Relaxed surfaces of Ti3N4Al2O2 (R-3m)

Miller indices refer to the conventional cell with roughly a = 3.0 Å, c = 40.8 Å. A slab's termination, or an adsorbate's site, needn't be the most stable one. Unless it was free, the lattice is the bulk crystal's, which may come from another functional.

A (0001) slab (2 Al, 4 N, 2 O and 3 Ti atoms), relaxed in RPBE:
11
Lattice="3.0049 0 0 -1.5024 2.6023 0 0 0 26.6054" pbc="T T F"
O 0 0 7.267
Al 0 1.735 7.895
N 0 1.735 9.707
Ti 0 0 10.812
N 1.502 0.867 12.057
Ti 0 1.735 13.303
N 0 0 14.548
Ti 1.502 0.867 15.793
N 0 1.735 16.899
Al 0 1.735 18.711
O 1.502 0.867 19.338

A (0001) slab with H added as an adsorbate (8 Al, 1 H, 16 N, 8 O and 12 Ti atoms), relaxed in RPBE with the first 24 atoms held:
45
Lattice="6.0098 0 0 -3.0049 5.2046 0 0 0 26.6054" pbc="T T F"
O 0 0 6.017
O 3.005 0 6.017
O -1.502 2.602 6.017
O 1.502 2.602 6.017
Al 0 1.735 6.645
Al 3.005 1.735 6.645
Al -1.502 4.337 6.645
Al 1.502 4.337 6.645
N 0 1.735 8.457
N 3.005 1.735 8.457
N -1.502 4.337 8.457
N 1.502 4.337 8.457
Ti 0 0 9.562
Ti 3.005 0 9.562
Ti -1.502 2.602 9.562
Ti 1.502 2.602 9.562
N 1.502 0.867 10.807
N 4.507 0.867 10.807
N 0 3.47 10.807
N 3.005 3.47 10.807
Ti 0 1.735 12.053
Ti 3.005 1.735 12.053
Ti -1.502 4.337 12.053
Ti 1.502 4.337 12.053
N 3.005 0 13.288
N 1.509 2.606 13.301
N 4.5 2.606 13.301
N 3.005 5.197 13.301
Ti 3.005 3.47 14.545
Ti 1.471 0.885 14.61
Ti 4.538 0.885 14.61
Ti 0 3.434 14.61
N 0 1.735 15.532
N 3.005 1.728 15.657
N -1.496 4.341 15.657
N 1.496 4.341 15.657
Al 3.005 1.728 17.482
Al -1.497 4.34 17.482
Al 1.497 4.34 17.482
O 1.521 0.857 18.144
O 4.488 0.857 18.144
O 0 3.492 18.144
O 3.005 3.47 18.08
Al 0 1.735 18.764
H 0 1.735 20.346

A (0001) slab (8 Al, 16 N, 8 O and 12 Ti atoms), relaxed in RPBE with the first 24 atoms held:
44
Lattice="6.0098 0 0 -3.0049 5.2046 0 0 0 26.6054" pbc="T T F"
O 0 0 6.017
O 3.005 0 6.017
O -1.502 2.602 6.017
O 1.502 2.602 6.017
Al 0 1.735 6.645
Al 3.005 1.735 6.645
Al -1.502 4.337 6.645
Al 1.502 4.337 6.645
N 0 1.735 8.457
N 3.005 1.735 8.457
N -1.502 4.337 8.457
N 1.502 4.337 8.457
Ti 0 0 9.562
Ti 3.005 0 9.562
Ti -1.502 2.602 9.562
Ti 1.502 2.602 9.562
N 1.502 0.867 10.807
N 4.507 0.867 10.807
N 0 3.47 10.807
N 3.005 3.47 10.807
Ti 0 1.735 12.053
Ti 3.005 1.735 12.053
Ti -1.502 4.337 12.053
Ti 1.502 4.337 12.053
N 3.005 0 13.288
N 1.509 2.606 13.3
N 4.501 2.606 13.3
N 3.005 5.197 13.3
Ti 1.472 0.885 14.611
Ti 4.537 0.885 14.611
Ti 0 3.435 14.611
Ti 3.005 3.47 14.557
N 0 1.735 15.534
N 3.005 1.726 15.657
N -1.495 4.341 15.657
N 1.495 4.341 15.657
Al 3.005 1.726 17.489
Al -1.495 4.342 17.489
Al 1.495 4.342 17.489
O 3.005 3.47 18.075
O 1.526 0.854 18.169
O 4.484 0.854 18.169
O 0 3.497 18.169
Al 0 1.735 18.757
